Relaxed point defects in LaLiSiSe4 (Ama2)

Each is one defect in a periodic cell, named by the atoms that it adds and removes. Nearby atoms may have rearranged, and its site needn't be the most stable one. Unless it was free, the lattice is the bulk crystal's, which may come from another functional.

One interstitial H atom (HLa8Li8Se32Si8, charge +1), loosely relaxed in r2SCAN+rVV10:
57
Lattice="0 -10.2099 -6.5957 0 10.2099 -6.5957 10.3538 0 -6.5957" pbc="T T T"
Li 7.783 -1.731 -16.957
Si 7.786 2.274 -16.576
La 10.318 5.178 -16.362
Se 5.931 2.316 -15.272
Se 9.626 2.332 -15.255
Se 7.749 -4.54 -14.764
Se 7.768 -0.944 -14.537
Li 7.759 3.283 -13.637
Si 7.755 -2.851 -13.262
Si 7.728 7.374 -13.265
La 5.186 -0.013 -13.235
La 10.325 0.005 -13.171
La 10.346 10.133 -13.18
H 10.25 -6.874 -13.098
Se 4.44 2.85 -12.03
Se 9.584 7.411 -11.951
Se 5.904 -2.777 -11.949
Se 9.587 -2.779 -11.921
Se 5.911 7.456 -11.908
Se 7.786 -9.57 -11.545
Se 7.74 0.611 -11.522
Se 2.603 -0.483 -11.442
Se 7.819 -6.013 -11.229
Se 2.569 -4.112 -11.233
Se 7.731 4.194 -11.242
Li 7.722 -1.77 -10.344
Si 2.579 -2.205 -9.967
Li 3.589 1.549 -10.032
Si 7.719 2.275 -10.006
La 5.178 -5.078 -9.905
La 10.32 5.126 -9.905
La 5.174 5.16 -9.874
Se 0.729 -2.295 -8.657
Se 5.837 2.281 -8.715
Se 4.42 7.91 -8.655
Se 4.414 -2.293 -8.633
Se 9.531 2.305 -8.631
Se 2.563 -5.657 -8.236
Se 7.716 -4.513 -8.175
Se 2.596 4.497 -8.215
Se 2.564 -9.284 -7.971
Se 7.739 -0.928 -7.928
Se 2.552 0.923 -7.873
Li 2.635 6.84 -7.064
Li 2.556 -3.222 -6.996
Li 7.551 3.289 -7.007
Si 2.66 -7.353 -6.793
Si 2.584 2.862 -6.658
La 5.147 -0.005 -6.535
Se 0.753 -7.346 -5.409
Se 0.743 2.814 -5.336
Se 4.435 2.82 -5.345
Se 2.557 -0.597 -4.897
Se 2.557 -4.175 -4.613
Li 2.592 1.799 -3.77
Si 2.573 -2.256 -3.376
Se 0.761 -2.302 -2.002

One interstitial H atom (HLa8Li8Se32Si8, charge -1), loosely relaxed in r2SCAN+rVV10:
57
Lattice="0 -10.2099 -6.5957 0 10.2099 -6.5957 10.3538 0 -6.5957" pbc="T T T"
Li 7.741 -1.788 -16.93
Si 7.764 2.265 -16.56
La 10.351 -5.108 -16.484
Se 5.913 2.305 -15.26
Se 9.601 2.322 -15.234
Se 7.765 -4.498 -14.811
Se 7.781 -0.939 -14.516
Li 7.8 -6.862 -13.639
Li 7.729 3.179 -13.57
Si 7.746 7.343 -13.288
Si 7.811 -2.846 -13.248
La 5.189 -0.002 -13.056
Se 5.927 -2.885 -11.984
Se 9.677 -2.826 -11.998
Se 4.443 2.887 -12.015
Se 5.905 7.424 -11.955
Se 9.575 7.445 -11.943
Se 2.483 -0.677 -11.621
Se 7.888 0.658 -11.592
Se 7.76 -9.608 -11.499
Se 7.774 -6.033 -11.228
Se 2.596 -4.216 -11.233
Se 7.762 4.21 -11.228
H 5.167 0.015 -10.865
Li 3.905 1.164 -10.194
Li 6.381 -1.138 -10.147
Si 2.559 -2.272 -10.036
Si 7.794 2.27 -10.022
La 5.203 -5.118 -9.861
La 0.004 5.106 -9.889
La 5.154 5.11 -9.866
Se 0.747 -2.324 -8.683
Se 4.391 -2.303 -8.659
Se 5.951 2.301 -8.66
Se 9.601 2.338 -8.659
Se 4.439 7.903 -8.665
Se 2.574 -5.7 -8.207
Se 7.761 -4.579 -8.145
Se 2.594 4.581 -8.134
Se 7.733 -0.957 -7.955
Se 2.607 0.948 -7.959
Se 2.59 -9.263 -7.923
Li 2.517 -3.337 -7.038
Li 2.618 7.05 -6.966
Si 2.541 -7.358 -6.654
Si 2.608 2.859 -6.696
La 0.032 -0.032 -6.611
La 10.317 0.033 -6.611
La 5.176 0.005 -6.529
Se 0.709 -7.416 -5.357
Se 0.779 2.762 -5.352
Se 4.443 2.796 -5.353
Se 2.59 -0.603 -4.9
Se 2.589 -4.18 -4.634
Li 2.611 1.788 -3.739
Si 2.589 -2.27 -3.369
Se 0.753 -2.31 -2.046
